Relaxed structures: Fm-3m SrF2(110) on I-42d CdSiAs2(101)

3 cells of SrF2(110) on 2 of CdSiAs2(101), with [001] along [010]; the film is strained by +2.2% and +1.3% in the plane and −1.5% along its normal. The learned potential PET-MAD placed the film on the substrate, for up to three pairs of terminations. DFT then relaxed up to 6 Å on each side of the interface, with the rest of the substrate held and the rest of the film rigid, and the same atoms of each slab alone.

The interface (40 As, 20 Cd, 54 F, 20 Si and 27 Sr atoms), relaxed in r2SCAN+rVV10:
161
Lattice="5.8999 0 0 0 12.4103 0 0 0 57.6" pbc="T T F"
As 0.9 6.639 6.922
Cd 2.827 5.122 7.396
Cd 2.498 8.332 8.197
As 1.248 10.627 8.486
As 4.672 3.935 8.643
Si 0.032 5.946 8.993
As 1.67 1.82 9.406
Si 2.625 12.159 9.567
As 4.634 7.859 9.686
Si 3.009 3.571 10.327
Si 5.855 9.783 10.289
As 1.493 5.361 10.789
As 4.479 11.655 10.81
Cd 0.1 1.312 11.535
Cd 2.928 7.386 11.65
As 1.22 9.309 12.248
As 4.198 3.092 12.291
Cd 0 4.995 12.912
Cd 2.95 11.2 12.912
As 1.475 0.805 13.771
As 4.425 7.01 13.771
Si 2.95 2.593 14.21
Si 0 8.799 14.21
As 1.713 4.495 14.859
As 4.663 10.7 14.859
Si 0 0.192 15.507
Si 2.95 6.397 15.507
As 4.425 1.981 15.946
As 1.475 8.186 15.946
Cd 0 3.996 16.805
Cd 2.95 10.201 16.805
As 4.186 5.898 17.454
As 1.237 12.103 17.454
Cd 2.95 1.594 18.103
Cd 0 7.8 18.103
As 1.475 3.61 18.961
As 4.425 9.815 18.961
Si 2.95 5.398 19.4
Si 0 11.603 19.4
As 4.663 1.095 20.049
As 1.713 7.3 20.049
Si 0 2.997 20.698
Si 2.95 9.202 20.698
As 4.425 4.785 21.137
As 1.475 10.991 21.137
Cd 2.95 0.596 21.996
Cd 0 6.801 21.996
As 1.237 2.497 22.644
As 4.186 8.703 22.644
Cd 2.95 4.399 23.293
Cd 0 10.604 23.293
As 4.425 0.209 24.152
As 1.475 6.415 24.152
Si 0 1.998 24.591
Si 2.95 8.203 24.591
As 4.663 3.9 25.24
As 1.713 10.105 25.24
Si 0 5.802 25.889
Si 2.95 12.007 25.889
As 1.475 1.385 26.328
As 4.425 7.59 26.328
Cd 2.95 3.4 27.186
Cd 0 9.605 27.186
As 1.264 5.331 27.796
As 4.184 11.509 27.858
Cd 0.053 0.971 28.514
Cd 3.063 7.099 28.581
As 4.49 3.015 29.244
As 1.549 9.179 29.315
Si 0.077 4.806 29.745
Si 2.925 11.067 29.812
As 1.699 0.523 30.534
Si 5.588 8.623 30.525
As 4.641 6.545 30.696
Si 3.061 2.458 31.045
As 1.796 4.494 31.351
As 4.177 10.119 31.606
Cd 5.56 12.275 32.141
Cd 5.713 3.895 32.883
As 4.179 1.885 32.972
F 0.458 11.746 34.346
F 4.476 4.897 34.412
F 0.728 7.757 34.608
Sr 2.222 5.855 34.685
F 3.509 7.854 34.651
Sr 2.068 9.74 34.662
Sr 1.846 1.289 34.779
F 1.132 3.607 34.848
F 3.247 11.795 34.85
F 3.438 1.691 36.544
Sr 5.046 7.753 36.526
Sr 5.049 3.727 36.581
F 0.634 5.738 36.621
F 0.57 9.885 36.58
Sr 4.917 11.854 36.589
F 0.409 1.503 36.663
F 3.541 5.726 36.726
F 3.536 9.785 36.663
Sr 2.037 1.6 38.634
F 3.533 3.641 38.612
F 0.592 3.655 38.6
F 0.59 7.801 38.61
F 3.52 7.79 38.631
Sr 2.041 9.839 38.631
F 0.571 11.912 38.608
F 3.487 11.949 38.593
Sr 2.054 5.738 38.652
F 0.553 1.588 40.626
F 3.533 1.586 40.626
Sr 4.993 3.656 40.626
F 0.553 5.725 40.626
F 3.533 5.723 40.626
Sr 4.993 7.792 40.626
F 0.553 9.862 40.626
F 3.533 9.86 40.626
Sr 4.993 11.929 40.626
Sr 2.043 1.587 42.636
F 0.583 3.655 42.636
F 3.503 3.656 42.636
Sr 2.043 5.724 42.636
F 0.583 7.791 42.636
F 3.503 7.793 42.636
Sr 2.043 9.861 42.636
F 0.583 11.928 42.636
F 3.503 11.93 42.636
F 0.553 1.588 44.646
F 3.533 1.586 44.646
Sr 4.993 3.656 44.646
F 0.553 5.725 44.646
F 3.533 5.723 44.646
Sr 4.993 7.792 44.646
F 0.553 9.862 44.646
F 3.533 9.86 44.646
Sr 4.993 11.929 44.646
Sr 2.044 1.588 46.632
Sr 2.044 5.725 46.632
Sr 2.044 9.862 46.632
F 0.581 3.655 46.671
F 3.509 3.655 46.671
F 0.581 7.791 46.671
F 3.509 7.791 46.671
F 0.581 11.928 46.671
F 3.509 11.928 46.671
F 0.547 1.585 48.641
F 3.537 1.585 48.641
F 0.547 5.722 48.641
F 3.537 5.721 48.641
F 0.547 9.859 48.641
F 3.537 9.858 48.641
Sr 4.993 3.653 48.74
Sr 4.993 7.79 48.74
Sr 4.993 11.927 48.74
Sr 2.043 1.583 50.511
Sr 2.043 5.72 50.511
Sr 2.043 9.856 50.511
F 0.687 3.652 50.647
F 3.399 3.652 50.646
F 0.687 7.788 50.647
F 3.399 7.789 50.646
F 0.687 11.925 50.647
F 3.399 11.925 50.646

The strained slab of Fm-3m SrF2(110) alone (54 F and 27 Sr atoms), relaxed in r2SCAN+rVV10:
81
Lattice="5.8999 0 0 0 12.4103 0 0 0 30.24" pbc="T T F"
F 0.714 3.664 7.108
F 3.428 3.663 7.11
F 0.714 7.8 7.11
F 3.427 7.801 7.11
F 0.713 11.936 7.109
F 3.423 11.938 7.111
Sr 2.069 1.594 7.246
Sr 2.072 5.731 7.245
Sr 2.069 9.868 7.245
Sr 5.02 3.666 9.013
Sr 5.02 7.803 9.014
Sr 5.019 11.939 9.015
F 0.574 1.598 9.116
F 3.564 1.596 9.116
F 0.575 5.734 9.115
F 3.566 5.734 9.116
F 0.575 9.871 9.116
F 3.565 9.87 9.115
Sr 2.07 1.6 11.126
F 0.605 3.667 11.088
F 3.534 3.666 11.088
Sr 2.07 5.735 11.125
F 0.605 7.803 11.088
F 3.533 7.803 11.088
Sr 2.07 9.873 11.125
F 0.604 11.941 11.087
F 3.533 11.94 11.088
F 0.579 1.6 13.11
F 3.559 1.598 13.111
Sr 5.019 3.668 13.111
F 0.579 5.737 13.11
F 3.559 5.735 13.111
Sr 5.019 7.804 13.111
F 0.579 9.874 13.11
F 3.559 9.872 13.111
Sr 5.019 11.941 13.111
Sr 2.069 1.599 15.121
F 0.609 3.667 15.121
F 3.529 3.668 15.121
Sr 2.069 5.736 15.121
F 0.609 7.803 15.121
F 3.529 7.805 15.121
Sr 2.069 9.873 15.121
F 0.609 11.94 15.121
F 3.529 11.942 15.121
F 0.579 1.6 17.131
F 3.559 1.598 17.131
Sr 5.019 3.668 17.131
F 0.579 5.737 17.131
F 3.559 5.735 17.131
Sr 5.019 7.804 17.131
F 0.579 9.874 17.131
F 3.559 9.872 17.131
Sr 5.019 11.941 17.131
Sr 2.069 1.6 19.117
Sr 2.069 5.737 19.117
Sr 2.069 9.874 19.117
F 0.607 3.667 19.155
F 3.535 3.667 19.155
F 0.607 7.803 19.155
F 3.535 7.803 19.155
F 0.607 11.94 19.155
F 3.535 11.94 19.155
F 0.573 1.597 21.126
F 3.563 1.597 21.126
F 0.573 5.734 21.126
F 3.563 5.733 21.126
F 0.573 9.871 21.126
F 3.563 9.87 21.126
Sr 5.019 3.665 21.225
Sr 5.019 7.802 21.225
Sr 5.019 11.939 21.225
Sr 2.069 1.595 22.996
Sr 2.069 5.732 22.996
Sr 2.069 9.868 22.996
F 0.713 3.664 23.132
F 3.425 3.664 23.131
F 0.713 7.8 23.132
F 3.425 7.801 23.131
F 0.713 11.937 23.132
F 3.425 11.937 23.131
